Relaxed structures from a DFT study of these cases:
- a top Al atom (originally bonded to 3 O) carrying 2 HCOO (the surface has 2 H on its O atoms) on bare α-Al2O3(0001)
- a top Al atom (originally bonded to 3 O) carrying 3 HCOO (the surface has 3 H on its O atoms) on bare α-Al2O3(0001)
- the reaction Al* + 3 HCOOH(g) → Al vacancy holding 3 H + Al(HCOO)3(g) at a top Al atom (originally bonded to 3 O) on bare α-Al2O3(0001)
- the etch reaction 1/2 Al2O3(s) + 3 HCOOH(g) → Al(HCOO)3(g) + 1.5 H2O(g) of bulk Al2O3 (R-3c)
- the reaction Al(HCOO)3* + 3 H* (on O) → Al vacancy holding 3 H + Al(HCOO)3(g) at a top Al atom (originally bonded to 3 O) on bare α-Al2O3(0001)
- the reaction Al(HCOO)2* + HCOOH(g) → Al(HCOO)3* + H* (on O) at a top Al atom (originally bonded to 3 O) on bare α-Al2O3(0001)

They can include metastable forms and reference structures, such as a clean host or a free molecule. Learned potentials proposed many of the starting structures, and made any amorphous part.

A slab (56 Al, 3 C, 6 H and 90 O atoms), relaxed in r2SCAN+rVV10 with the first 35 atoms held:
155
Lattice="12.5758 0 0 -6.2879 10.891 0 0 0 27.5" pbc="T T F"
Al 0.001 0 6
Al 8.085 1.556 6
Al 3.594 3.112 6
Al -0.897 4.668 6
Al 7.187 6.224 6
Al 2.696 7.78 6
Al -1.796 9.335 6
O 11.002 0.59 6.137
O 1.299 1.069 6.137
O 3.871 1.453 6.137
O 6.511 2.146 6.137
O 9.383 2.625 6.137
O -0.621 3.009 6.137
O 2.019 3.702 6.137
O 4.892 4.181 6.137
O 7.464 4.565 6.137
O -2.472 5.258 6.137
O 0.401 5.737 6.137
O 2.972 6.121 6.137
O 5.612 6.814 6.137
O -4.091 7.293 6.137
O -1.519 7.677 6.137
O 1.121 8.369 6.137
O 3.994 8.848 6.137
O 6.565 9.233 6.137
O -3.37 9.925 6.137
O -0.498 10.404 6.137
O 2.074 10.789 6.137
Al 5.391 1.038 7.002
Al 0.899 2.594 7.002
Al 8.984 4.149 7.002
Al 4.492 5.705 7.002
Al 0.001 7.261 7.002
Al -4.491 8.817 7.002
Al 3.594 10.373 7.002
Al 2.696 0.512 7.289
Al 10.781 2.075 7.282
Al 6.288 3.63 7.279
Al 1.799 5.188 7.283
Al -2.692 6.746 7.283
Al 5.39 8.3 7.279
Al 0.897 9.854 7.282
O 4.279 0.071 8.283
O 6.796 0.564 8.28
O 9.599 0.938 8.275
O -0.205 1.608 8.299
O 2.3 2.108 8.296
O 5.105 2.489 8.287
O 7.875 3.179 8.282
O 10.395 3.665 8.288
O 0.615 4.038 8.284
O 3.371 4.717 8.294
O 5.888 5.225 8.274
O 8.7 5.596 8.274
O -1.11 6.284 8.273
O 1.399 6.785 8.271
O 4.198 7.156 8.274
O 6.964 7.854 8.267
O -3.088 8.347 8.28
O -0.287 8.713 8.271
O 2.475 9.402 8.274
O 4.988 9.897 8.274
O -4.78 10.282 8.297
Al 7.184 6.244 9.132
Al 8.096 1.557 9.158
Al 3.594 3.091 9.189
Al -0.888 4.677 9.178
Al 2.687 7.783 9.165
Al -1.79 9.341 9.179
Al 6.271 10.87 9.2
Al 5.39 1.018 9.609
Al 0.901 2.578 9.555
Al 9.004 4.157 9.604
Al 4.466 5.721 9.592
Al 0.003 7.266 9.577
Al -4.478 8.833 9.623
Al 3.586 10.373 9.573
O 2.953 6.335 10.448
O 8.298 7.17 10.421
O 8.376 0.122 10.471
O 11.164 0.467 10.479
O 3.928 1.685 10.527
O 6.709 2.059 10.452
O 9.185 2.537 10.49
O -0.593 3.192 10.493
O 2.164 3.55 10.521
O 4.702 4.071 10.464
O 7.451 4.789 10.451
O -2.27 5.136 10.462
O 0.215 5.648 10.474
O 5.784 6.684 10.454
O -1.502 7.88 10.465
O 1.285 8.267 10.472
O 3.803 8.766 10.455
O 6.569 9.463 10.467
O -3.172 9.836 10.472
O -0.674 10.295 10.457
O 1.139 1.011 10.582
Al 6.282 3.639 11.227
Al 10.779 2.044 11.446
Al -2.694 6.753 11.416
Al 1.803 5.19 11.481
Al 5.391 8.299 11.452
Al 0.875 9.89 11.474
Al 2.741 0.473 11.569
Al 8.093 1.585 11.745
Al 7.162 6.241 11.689
Al 2.681 7.797 11.728
Al 3.661 3.095 11.81
Al -0.926 4.685 11.767
Al -1.813 9.338 11.768
Al -6.231 10.838 11.838
Al 0.943 2.573 12.402
O 8.705 5.743 12.501
O 4.206 7.395 12.55
O 6.777 7.739 12.548
O 6.955 0.514 12.58
O 9.591 1.162 12.637
O -0.39 1.522 12.62
O 7.694 3.254 12.634
O 10.498 3.547 12.589
H 8.5 3.823 12.566
O 0.61 4.237 12.598
O 3.229 4.639 12.577
O -1.313 6.202 12.629
O 1.581 6.677 12.624
O -2.944 8.209 12.569
O -0.279 8.931 12.625
O 2.28 9.325 12.602
O 5.159 9.775 12.638
O -2.139 10.87 12.645
O 2.532 1.993 12.664
O 5.978 5.12 12.689
Al -0.003 7.268 12.737
O -4.73 10.344 12.701
Al 3.588 10.384 12.707
O 5.285 2.731 12.759
Al 4.359 5.81 13.097
Al 5.417 0.983 13.185
Al -4.484 8.674 13.182
H 8.922 5.917 13.422
H -1.871 3.255 13.48
Al 6.463 3.866 13.949
O 8.103 7.535 14.771
O 7.421 5.398 14.868
O 4.098 5.91 14.916
C 7.216 6.645 14.944
O 5.667 0.948 15.002
O 7.163 2.609 15.147
O 5.057 3.935 15.238
H 6.202 6.989 15.19
C 6.613 1.562 15.564
C 4.292 4.861 15.584
H 6.988 1.141 16.504
H 3.757 4.756 16.534

A slab (56 Al, 3 C, 6 H and 90 O atoms), relaxed in r2SCAN+rVV10 with the first 35 atoms held:
155
Lattice="12.5758 0 0 -6.2879 10.891 0 0 0 27.5" pbc="T T F"
Al 0.001 0 6
Al 8.085 1.556 6
Al 3.594 3.112 6
Al -0.897 4.668 6
Al 7.187 6.224 6
Al 2.696 7.78 6
Al -1.796 9.335 6
O 11.002 0.59 6.137
O 1.299 1.069 6.137
O 3.871 1.453 6.137
O 6.511 2.146 6.137
O 9.383 2.625 6.137
O -0.621 3.009 6.137
O 2.019 3.702 6.137
O 4.892 4.181 6.137
O 7.464 4.565 6.137
O -2.472 5.258 6.137
O 0.401 5.737 6.137
O 2.972 6.121 6.137
O 5.612 6.814 6.137
O -4.091 7.293 6.137
O -1.519 7.677 6.137
O 1.121 8.369 6.137
O 3.994 8.848 6.137
O 6.565 9.233 6.137
O -3.37 9.925 6.137
O -0.498 10.404 6.137
O 2.074 10.789 6.137
Al 5.391 1.038 7.002
Al 0.899 2.594 7.002
Al 8.984 4.149 7.002
Al 4.492 5.705 7.002
Al 0.001 7.261 7.002
Al -4.491 8.817 7.002
Al 3.594 10.373 7.002
Al 2.699 0.507 7.282
Al 10.771 2.076 7.285
Al 6.297 3.631 7.284
Al 1.801 5.194 7.282
Al -2.695 6.747 7.285
Al 5.387 8.296 7.279
Al 0.898 9.858 7.286
O 4.274 0.075 8.282
O 6.794 0.562 8.283
O 9.599 0.938 8.276
O -0.198 1.604 8.297
O 2.305 2.121 8.294
O 5.109 2.486 8.28
O 7.884 3.176 8.281
O 10.414 3.665 8.303
O 0.616 4.039 8.295
O 3.356 4.707 8.307
O 5.88 5.224 8.266
O 8.705 5.594 8.274
O -1.111 6.292 8.275
O 1.396 6.785 8.272
O 4.192 7.15 8.274
O 6.963 7.855 8.268
O -3.089 8.354 8.273
O -0.286 8.716 8.273
O 2.474 9.398 8.273
O 4.983 9.89 8.269
O -4.787 10.295 8.301
Al 7.181 6.231 9.139
Al 8.093 1.554 9.195
Al 3.631 3.086 9.171
Al -0.892 4.704 9.188
Al 2.686 7.783 9.173
Al -1.788 9.342 9.176
Al 6.243 10.853 9.193
Al 0.911 2.578 9.479
Al 5.401 1.029 9.617
Al 8.988 4.155 9.625
Al 4.465 5.722 9.606
Al 0.007 7.28 9.587
Al -4.489 8.821 9.615
Al 3.574 10.375 9.583
O 6.699 2.062 10.445
O 7.429 4.787 10.439
O 5.781 6.688 10.446
O 8.306 7.176 10.407
O 8.386 0.124 10.473
O 11.169 0.473 10.472
O 3.872 1.688 10.505
O 9.196 2.539 10.495
O -0.522 3.155 10.546
O 4.694 4.072 10.461
O -2.256 5.131 10.478
O 0.213 5.657 10.478
O 2.941 6.331 10.456
O -1.5 7.895 10.469
O 1.286 8.276 10.48
O 3.808 8.762 10.454
O 6.577 9.493 10.468
O -3.177 9.834 10.454
O -0.687 10.307 10.465
O 1.158 1.073 10.615
O 2.107 3.51 10.621
Al 6.297 3.619 11.344
Al -2.702 6.787 11.434
Al 2.744 0.432 11.473
Al 10.746 2.041 11.475
Al 1.799 5.232 11.548
Al 5.394 8.295 11.46
Al 0.895 9.923 11.474
Al 7.16 6.227 11.686
Al 2.696 7.805 11.739
Al 8.08 1.691 11.833
Al 3.676 3.16 11.779
Al -0.921 4.741 11.802
Al -1.804 9.368 11.781
Al -6.248 10.849 11.861
Al 0.815 2.643 12.008
O 8.711 5.795 12.515
O 4.216 7.377 12.549
O 6.802 7.757 12.499
O 4.121 0.04 12.639
O 6.964 0.514 12.573
O -0.389 1.543 12.602
O 7.602 3.231 12.635
O -2.065 3.584 12.59
O 0.608 4.257 12.606
O 3.241 4.673 12.604
H 8.944 4.851 12.569
O -1.306 6.252 12.646
O 1.576 6.712 12.649
O -2.947 8.247 12.564
O -0.281 8.976 12.642
O 2.285 9.328 12.609
O 5.149 9.779 12.643
O 9.592 1.174 12.663
O 2.418 2.033 12.672
O 5.142 2.695 12.681
O 6.022 5.129 12.729
O -4.721 10.375 12.702
Al 3.579 10.396 12.737
Al 0.002 7.318 12.764
Al 5.441 1.031 13.162
Al 4.42 5.809 13.156
Al -4.496 8.681 13.192
H -1.867 3.287 13.481
H 2.483 1.724 13.581
Al 6.794 3.999 14.023
H -3.118 6.185 14.822
C 8.384 6.406 14.81
O 8.035 7.623 14.775
O 7.581 5.429 14.942
O 5.704 1.047 14.973
O 4.245 5.944 14.967
O 7.329 2.588 15.196
O 5.341 4.033 15.278
C 6.702 1.569 15.554
C 4.604 4.965 15.669
H 7.043 1.069 16.468
H 4.231 4.923 16.699

A slab (56 Al, 3 C, 6 H and 90 O atoms), relaxed in r2SCAN+rVV10 with the first 35 atoms held:
155
Lattice="12.5758 0 0 -6.2879 10.891 0 0 0 27.5" pbc="T T F"
Al 0.001 0 6
Al 8.085 1.556 6
Al 3.594 3.112 6
Al -0.897 4.668 6
Al 7.187 6.224 6
Al 2.696 7.78 6
Al -1.796 9.335 6
O 11.002 0.59 6.137
O 1.299 1.069 6.137
O 3.871 1.453 6.137
O 6.511 2.146 6.137
O 9.383 2.625 6.137
O -0.621 3.009 6.137
O 2.019 3.702 6.137
O 4.892 4.181 6.137
O 7.464 4.565 6.137
O -2.472 5.258 6.137
O 0.401 5.737 6.137
O 2.972 6.121 6.137
O 5.612 6.814 6.137
O -4.091 7.293 6.137
O -1.519 7.677 6.137
O 1.121 8.369 6.137
O 3.994 8.848 6.137
O 6.565 9.233 6.137
O -3.37 9.925 6.137
O -0.498 10.404 6.137
O 2.074 10.789 6.137
Al 5.391 1.038 7.002
Al 0.899 2.594 7.002
Al 8.984 4.149 7.002
Al 4.492 5.705 7.002
Al 0.001 7.261 7.002
Al -4.491 8.817 7.002
Al 3.594 10.373 7.002
Al 2.699 0.509 7.29
Al 10.77 2.072 7.284
Al 6.293 3.627 7.285
Al 1.806 5.19 7.277
Al -2.7 6.751 7.284
Al 5.391 8.298 7.28
Al 0.897 9.86 7.287
O 4.274 0.074 8.277
O 6.794 0.559 8.281
O 9.595 0.933 8.276
O -0.208 1.615 8.306
O 2.299 2.124 8.291
O 5.11 2.489 8.277
O 7.886 3.172 8.283
O 10.413 3.657 8.301
O 0.601 4.044 8.291
O 3.362 4.706 8.299
O 5.887 5.224 8.266
O 8.709 5.592 8.272
O -1.11 6.293 8.277
O 1.395 6.782 8.276
O 4.201 7.151 8.263
O 6.969 7.855 8.266
O -3.08 8.354 8.285
O -0.29 8.711 8.279
O 2.469 9.392 8.277
O 4.983 9.892 8.272
O -4.786 10.295 8.306
Al 7.192 6.237 9.14
Al 8.089 1.544 9.201
Al 3.629 3.082 9.196
Al -0.907 4.702 9.16
Al 2.704 7.781 9.164
Al -1.792 9.361 9.191
Al 6.248 10.861 9.209
Al 0.906 2.583 9.482
Al 5.395 1.031 9.624
Al 8.97 4.136 9.623
Al 4.496 5.703 9.589
Al 0.005 7.28 9.552
Al -4.481 8.834 9.634
Al 3.571 10.372 9.586
O 6.705 2.059 10.445
O 7.424 4.783 10.435
O 2.968 6.339 10.41
O 5.784 6.686 10.44
O 8.309 7.173 10.41
O 8.379 0.111 10.481
O 11.158 0.465 10.476
O 3.893 1.688 10.495
O 9.204 2.527 10.499
O 4.687 4.072 10.474
O -2.265 5.115 10.459
O 0.218 5.639 10.492
O -1.472 7.857 10.504
O 1.262 8.242 10.507
O 3.794 8.752 10.454
O 6.565 9.48 10.469
O -3.17 9.837 10.483
O -0.684 10.3 10.456
O 1.131 1.064 10.602
O -0.502 3.175 10.611
O 2.092 3.552 10.554
Al 6.281 3.612 11.344
Al 1.876 5.237 11.386
Al -2.719 6.769 11.448
Al 10.75 2.009 11.494
Al 5.389 8.276 11.461
Al 0.875 9.938 11.496
Al 2.747 0.472 11.609
Al 7.15 6.215 11.689
Al 2.692 7.799 11.748
Al 8.07 1.693 11.842
Al 3.646 3.083 11.843
Al -0.979 4.699 11.751
Al -1.818 9.367 11.799
Al 6.323 10.805 11.875
Al 0.909 2.479 12.026
O 8.702 5.774 12.512
Al -0.009 7.308 12.483
O 4.203 7.349 12.543
O 6.793 7.74 12.503
O 6.95 0.524 12.589
O -0.4 1.505 12.612
O 2.459 2.005 12.629
O 7.618 3.246 12.626
O 10.512 3.556 12.603
O 0.62 4.182 12.643
O 3.201 4.662 12.575
H 8.884 4.818 12.563
O -1.288 6.194 12.63
O 1.558 6.637 12.586
O -2.945 8.215 12.576
O -0.28 8.966 12.627
O 2.272 9.311 12.618
O 5.126 9.75 12.642
O 4.151 0.002 12.671
O 9.581 1.161 12.674
O 5.176 2.703 12.71
O 6.006 5.12 12.723
O -4.736 10.326 12.703
Al 3.564 10.383 12.747
Al 4.398 5.777 13.145
Al 5.422 1.028 13.212
Al -4.497 8.651 13.209
H 10.636 3.262 13.507
H 0.922 4.476 13.508
Al 6.756 3.963 14.012
C 8.358 6.375 14.824
O 8.02 7.596 14.783
O 7.547 5.405 14.933
H -3.145 6.15 14.852
O 5.717 1.028 15.014
O 4.179 5.886 14.951
O 7.331 2.581 15.189
O 5.326 4.01 15.287
C 6.714 1.565 15.577
C 4.557 4.919 15.663
H 7.064 1.088 16.5
H 4.172 4.873 16.688

A slab (56 Al, 3 C, 6 H and 90 O atoms), relaxed in r2SCAN+rVV10 with the first 35 atoms held:
155
Lattice="12.5758 0 0 -6.2879 10.891 0 0 0 27.5" pbc="T T F"
Al 0.001 0 6
Al 8.085 1.556 6
Al 3.594 3.112 6
Al -0.897 4.668 6
Al 7.187 6.224 6
Al 2.696 7.78 6
Al -1.796 9.335 6
O 11.002 0.59 6.137
O 1.299 1.069 6.137
O 3.871 1.453 6.137
O 6.511 2.146 6.137
O 9.383 2.625 6.137
O -0.621 3.009 6.137
O 2.019 3.702 6.137
O 4.892 4.181 6.137
O 7.464 4.565 6.137
O -2.472 5.258 6.137
O 0.401 5.737 6.137
O 2.972 6.121 6.137
O 5.612 6.814 6.137
O -4.091 7.293 6.137
O -1.519 7.677 6.137
O 1.121 8.369 6.137
O 3.994 8.848 6.137
O 6.565 9.233 6.137
O -3.37 9.925 6.137
O -0.498 10.404 6.137
O 2.074 10.789 6.137
Al 5.391 1.038 7.002
Al 0.899 2.594 7.002
Al 8.984 4.149 7.002
Al 4.492 5.705 7.002
Al 0.001 7.261 7.002
Al -4.491 8.817 7.002
Al 3.594 10.373 7.002
Al 2.699 0.506 7.283
Al 10.771 2.076 7.285
Al 6.296 3.631 7.284
Al 1.801 5.194 7.283
Al -2.695 6.747 7.285
Al 5.387 8.296 7.279
Al 0.898 9.858 7.286
O 4.274 0.075 8.282
O 6.794 0.562 8.283
O 9.599 0.938 8.276
O -0.199 1.604 8.297
O 2.305 2.121 8.294
O 5.109 2.486 8.28
O 7.884 3.176 8.281
O 10.414 3.665 8.303
O 0.616 4.039 8.295
O 3.356 4.707 8.307
O 5.88 5.223 8.266
O 8.705 5.594 8.274
O -1.111 6.292 8.275
O 1.396 6.785 8.273
O 4.191 7.15 8.274
O 6.963 7.855 8.268
O -3.089 8.353 8.273
O -0.287 8.716 8.273
O 2.474 9.398 8.273
O 4.983 9.89 8.269
O -4.787 10.295 8.301
Al 7.181 6.231 9.139
Al 8.093 1.554 9.195
Al 3.63 3.086 9.172
Al -0.892 4.704 9.188
Al 2.686 7.783 9.173
Al -1.788 9.343 9.176
Al 6.244 10.854 9.195
Al 0.91 2.578 9.479
Al 5.401 1.028 9.617
Al 8.989 4.155 9.624
Al 4.464 5.722 9.606
Al 0.006 7.279 9.587
Al -4.49 8.821 9.615
Al 3.574 10.375 9.582
O 6.698 2.063 10.444
O 7.43 4.788 10.437
O 5.781 6.688 10.445
O 8.305 7.176 10.408
O 8.385 0.124 10.474
O 11.169 0.473 10.472
O 3.873 1.688 10.507
O 9.196 2.538 10.494
O -0.522 3.154 10.545
O 4.694 4.072 10.462
O -2.257 5.131 10.479
O 0.213 5.656 10.478
O 2.941 6.331 10.456
O -1.501 7.894 10.47
O 1.285 8.276 10.481
O 3.807 8.762 10.454
O 6.577 9.492 10.468
O -3.177 9.833 10.453
O -0.688 10.306 10.465
O 1.158 1.071 10.614
O 2.106 3.508 10.622
Al 6.299 3.621 11.34
Al -2.704 6.786 11.435
Al 2.743 0.431 11.474
Al 10.745 2.041 11.475
Al 1.799 5.231 11.547
Al 5.394 8.295 11.461
Al 0.893 9.923 11.474
Al 7.159 6.228 11.686
Al 2.695 7.805 11.74
Al 8.079 1.692 11.833
Al 3.677 3.159 11.782
Al -0.922 4.741 11.802
Al -1.805 9.367 11.781
Al -6.249 10.849 11.862
Al 0.815 2.644 12.008
O 8.709 5.796 12.515
O 4.215 7.378 12.549
O 6.8 7.757 12.5
O 4.12 0.039 12.638
O 6.962 0.515 12.573
O -0.388 1.543 12.601
O 7.602 3.233 12.632
O -2.066 3.584 12.589
O 0.607 4.257 12.606
O 3.24 4.672 12.604
H 8.938 4.85 12.57
O -1.307 6.252 12.646
O 1.576 6.712 12.649
O -2.949 8.246 12.564
O -0.283 8.976 12.642
O 2.283 9.328 12.61
O 5.148 9.779 12.643
O 9.592 1.175 12.663
O 2.418 2.032 12.672
O 5.143 2.696 12.69
O 6.019 5.129 12.723
O -4.722 10.373 12.702
Al 3.578 10.397 12.735
Al 0.001 7.318 12.762
Al 5.439 1.028 13.164
Al 4.418 5.81 13.156
Al -4.497 8.679 13.194
H -1.868 3.287 13.481
H 2.481 1.723 13.581
Al 6.779 3.991 14.017
H -3.13 6.173 14.833
C 8.373 6.4 14.813
O 8.034 7.62 14.775
O 7.564 5.428 14.936
O 5.702 1.037 14.974
O 4.243 5.945 14.967
O 7.32 2.584 15.191
O 5.329 4.028 15.274
C 6.701 1.562 15.551
C 4.594 4.961 15.667
H 7.049 1.061 16.463
H 4.216 4.916 16.695

A slab (56 Al, 3 C, 6 H and 90 O atoms), relaxed in r2SCAN+rVV10 with the first 35 atoms held:
155
Lattice="12.5758 0 0 -6.2879 10.891 0 0 0 27.5" pbc="T T F"
Al 0.001 0 6
Al 8.085 1.556 6
Al 3.594 3.112 6
Al -0.897 4.668 6
Al 7.187 6.224 6
Al 2.696 7.78 6
Al -1.796 9.335 6
O 11.002 0.59 6.137
O 1.299 1.069 6.137
O 3.871 1.453 6.137
O 6.511 2.146 6.137
O 9.383 2.625 6.137
O -0.621 3.009 6.137
O 2.019 3.702 6.137
O 4.892 4.181 6.137
O 7.464 4.565 6.137
O -2.472 5.258 6.137
O 0.401 5.737 6.137
O 2.972 6.121 6.137
O 5.612 6.814 6.137
O -4.091 7.293 6.137
O -1.519 7.677 6.137
O 1.121 8.369 6.137
O 3.994 8.848 6.137
O 6.565 9.233 6.137
O -3.37 9.925 6.137
O -0.498 10.404 6.137
O 2.074 10.789 6.137
Al 5.391 1.038 7.002
Al 0.899 2.594 7.002
Al 8.984 4.149 7.002
Al 4.492 5.705 7.002
Al 0.001 7.261 7.002
Al -4.491 8.817 7.002
Al 3.594 10.373 7.002
Al 2.695 0.515 7.287
Al 10.782 2.074 7.281
Al 6.286 3.63 7.277
Al 1.799 5.187 7.285
Al -2.694 6.746 7.284
Al 5.39 8.3 7.282
Al 0.896 9.852 7.279
O 4.278 0.072 8.277
O 6.795 0.56 8.27
O 9.598 0.935 8.269
O -0.212 1.618 8.29
O 2.299 2.115 8.291
O 5.103 2.49 8.284
O 7.871 3.182 8.281
O 10.389 3.675 8.292
O 0.613 4.045 8.288
O 3.376 4.721 8.294
O 5.892 5.223 8.281
O 8.7 5.595 8.28
O -1.115 6.281 8.28
O 1.397 6.783 8.274
O 4.202 7.155 8.278
O 6.969 7.847 8.278
O -3.091 8.337 8.282
O -0.289 8.709 8.268
O 2.477 9.397 8.274
O 4.99 9.898 8.27
O -4.78 10.279 8.284
Al 8.094 1.551 9.137
Al 7.188 6.237 9.142
Al 3.591 3.094 9.188
Al -0.892 4.678 9.179
Al 2.689 7.781 9.171
Al -1.796 9.341 9.174
Al 6.284 10.879 9.185
Al 5.382 1.012 9.602
Al 0.898 2.594 9.57
Al 9 4.155 9.603
Al 4.467 5.723 9.598
Al 0.005 7.264 9.575
Al -4.485 8.825 9.634
Al 3.594 10.361 9.572
O 6.704 2.042 10.429
O -3.172 9.834 10.444
O -0.678 10.287 10.445
O 8.371 0.103 10.455
O 11.167 0.473 10.467
O 1.124 1.018 10.528
O 3.922 1.695 10.519
O 9.185 2.521 10.465
O -0.625 3.219 10.482
O 2.177 3.574 10.516
O 4.716 4.073 10.471
O 7.468 4.794 10.477
O -2.312 5.15 10.51
O 0.202 5.65 10.487
O 2.953 6.332 10.451
O 5.785 6.683 10.466
O 8.301 7.144 10.46
O -1.499 7.878 10.46
O 1.286 8.258 10.473
O 3.807 8.762 10.464
O 6.558 9.46 10.451
Al 6.302 3.624 11.21
Al 10.766 2.044 11.415
Al -2.681 6.801 11.421
Al 2.722 0.488 11.53
Al 1.813 5.188 11.491
Al 5.413 8.31 11.489
Al 0.863 9.861 11.466
Al 8.08 1.519 11.703
Al 7.118 6.261 11.709
Al 2.697 7.782 11.738
Al 3.668 3.112 11.811
Al -0.937 4.683 11.764
Al -1.837 9.342 11.767
Al -6.248 10.865 11.794
Al 0.946 2.578 12.548
H 8.623 3.584 12.534
O -2.979 8.215 12.549
O 6.938 0.481 12.563
O 9.588 1.148 12.61
O -0.41 1.549 12.605
O 7.729 3.165 12.554
O 10.445 3.558 12.598
O 0.594 4.241 12.616
O 3.252 4.654 12.6
O -1.333 6.2 12.639
O 1.574 6.672 12.625
O 4.222 7.374 12.558
O 6.818 7.763 12.573
O -0.296 8.922 12.617
O 2.279 9.311 12.605
O 5.165 9.794 12.635
O -4.741 10.424 12.608
O -2.164 10.876 12.608
O 2.542 2.014 12.664
O 6.03 5.088 12.715
O 8.633 5.78 12.718
Al -0.01 7.262 12.735
Al 3.585 10.371 12.728
O 5.303 2.714 12.769
Al 4.42 5.796 13.136
Al 5.399 0.952 13.175
Al -4.486 8.804 13.257
H 10.674 3.208 13.464
Al 6.574 3.737 13.905
C 8.71 5.62 13.988
H -3.062 6.143 14.505
O 7.935 4.88 14.628
O 5.569 0.838 14.99
O 7.203 2.355 15.038
O 4.293 5.942 14.953
O -4.36 8.524 14.96
O 5.423 4.066 15.35
C 6.578 1.383 15.518
H 7.462 8.685 15.525
C 4.696 5.023 15.705
H 6.933 0.964 16.466
H 4.388 5.059 16.756

A molecule (1 Al, 3 C, 3 H and 6 O atoms), relaxed in r2SCAN+rVV10:
13
pbc="F F F"
Al 0 0 0
O 0.695 0.34 1.761
C 1.808 0.564 1.202
O 1.867 0.458 -0.058
H 2.689 0.838 1.788
O -1.646 -0.854 0.508
C -1.033 -1.954 0.378
O 0.182 -1.914 0.028
H -1.537 -2.907 0.562
O -0.4 0.216 -1.868
C -0.775 1.39 -1.58
O -0.697 1.753 -0.37
H -1.153 2.068 -2.35
